Relaxed crystal structures

Rb2VCl4F2 (C2/m), relaxed in r2SCAN+rVV10:
{"group": "C2/m", "cell": {"a": 8.947, "b": 9.885, "c": 6.644, "beta": 132.01}, "sites": [["Rb", "4g", 0, 0.2201, 0], ["V", "2c", 0, 0, 0.5], ["Cl", "4h", 0, 0.2379, 0.5], ["Cl", "4i", 0.2752, 0, 0.9689], ["F", "4i", 0.1625, 0, 0.4334]]}

RbV3Sb5 (P6/mmm), relaxed in r2SCAN+rVV10:
{"group": "P6/mmm", "cell": {"a": 5.456, "c": 9.201}, "sites": [["Rb", "1a", 0, 0, 0], ["V", "3g", 0.5, 0, 0.5], ["Sb", "1b", 0, 0, 0.5], ["Sb", "4h", "1/3", "2/3", 0.7481]]}

RbV3Sb5 (P6/mmm), relaxed in PBEsol:
{"group": "P6/mmm", "cell": {"a": 5.415, "c": 9.219}, "sites": [["Rb", "1a", 0, 0, 0], ["V", "3g", 0.5, 0, 0.5], ["Sb", "1b", 0, 0, 0.5], ["Sb", "4h", "1/3", "2/3", 0.7445]]}

RbRh2VTe6 (P-31m), relaxed in r2SCAN+rVV10:
{"group": "P-31m", "cell": {"a": 6.516, "c": 8.935}, "sites": [["Rb", "1b", 0, 0, 0.5], ["V", "1a", 0, 0, 0], ["Rh", "2c", "1/3", "2/3", 0], ["Te", "6k", 0.3466, 0, 0.1761]]}

Rb2VRh3As4 (P42/mcm), relaxed in r2SCAN+rVV10:
{"group": "P4_2/mcm", "cell": {"a": 5.689, "c": 13.948}, "sites": [["Rb", "4j", 0.2538, 0.2538, 0.5], ["V", "2b", 0, 0, 0.25], ["Rh", "2d", 0.5, 0.5, 0.25], ["Rh", "4e", 0, 0.5, 0.25], ["As", "8o", 0.2514, 0.2514, 0.1515]]}

Rb2VRu3As4 (P42/mcm), relaxed in r2SCAN+rVV10:
{"group": "P4_2/mcm", "cell": {"a": 5.67, "c": 14.146}, "sites": [["Rb", "4j", 0.2472, 0.2472, 0.5], ["V", "2b", 0, 0, 0.25], ["Ru", "2d", 0.5, 0.5, 0.25], ["Ru", "4e", 0, 0.5, 0.25], ["As", "8o", 0.2588, 0.2588, 0.1504]]}

Rb2VRu3As4 (P42/mcm), no spin, relaxed in r2SCAN+rVV10:
{"group": "P4_2/mcm", "cell": {"a": 5.481, "c": 14.721}, "sites": [["Rb", "4j", 0.2474, 0.2474, 0.5], ["V", "2b", 0, 0, 0.25], ["Ru", "2d", 0.5, 0.5, 0.25], ["Ru", "4e", 0, 0.5, 0.25], ["As", "8o", 0.2568, 0.2568, 0.1473]]}

RbV2As2 (I4/mmm), relaxed in r2SCAN+rVV10:
{"group": "I4/mmm", "cell": {"a": 4.023, "c": 14.492}, "sites": [["Rb", "2a", 0, 0, 0], ["V", "4d", 0, 0.5, 0.25], ["As", "4e", 0, 0, 0.3505]]}

Rb2VRh3As4 (Cmme), relaxed in r2SCAN+rVV10:
{"group": "Cmme", "cell": {"a": 5.632, "b": 14.102, "c": 11.404}, "sites": [["Rb", "4g", 0, 0.25, 0.3716], ["Rb", "4g", 0, 0.25, 0.8732], ["V", "4a", 0.25, 0, 0], ["Rh", "4b", 0.25, 0, 0.5], ["Rh", "8l", 0.25, 0, 0.2487], ["As", "8m", 0, 0.1029, 0.1251], ["As", "8m", 0, 0.9058, 0.3729]]}

RbRh2VSe6 (C2/m), relaxed in r2SCAN+rVV10:
{"group": "C2/m", "cell": {"a": 6.579, "b": 9.709, "c": 8.322, "beta": 93.64}, "sites": [["Rb", "2a", 0, 0, 0], ["Rh", "4h", 0, 0.3169, 0.5], ["V", "2c", 0, 0, 0.5], ["Se", "4i", 0.3195, 0, 0.3327], ["Se", "8j", 0.2112, 0.169, 0.6778]]}

RbGaRh2Se6 (C2/m), relaxed in r2SCAN+rVV10:
{"group": "C2/m", "cell": {"a": 6.433, "b": 10.424, "c": 8.183, "beta": 92.04}, "sites": [["Rb", "2a", 0, 0, 0], ["Rh", "4h", 0, 0.3252, 0.5], ["Ga", "2c", 0, 0, 0.5], ["Se", "4i", 0.3319, 0, 0.3369], ["Se", "8j", 0.1998, 0.1759, 0.6778]]}

Rb2VRh3As4 (Cmme), relaxed in PBEsol:
{"group": "Cmme", "cell": {"a": 5.603, "b": 14.043, "c": 11.326}, "sites": [["Rb", "4g", 0, 0.25, 0.371], ["Rb", "4g", 0, 0.25, 0.8733], ["V", "4a", 0.25, 0, 0], ["Rh", "4b", 0.25, 0, 0.5], ["Rh", "8l", 0.25, 0, 0.2466], ["As", "8m", 0, 0.1037, 0.1232], ["As", "8m", 0, 0.9054, 0.3723]]}
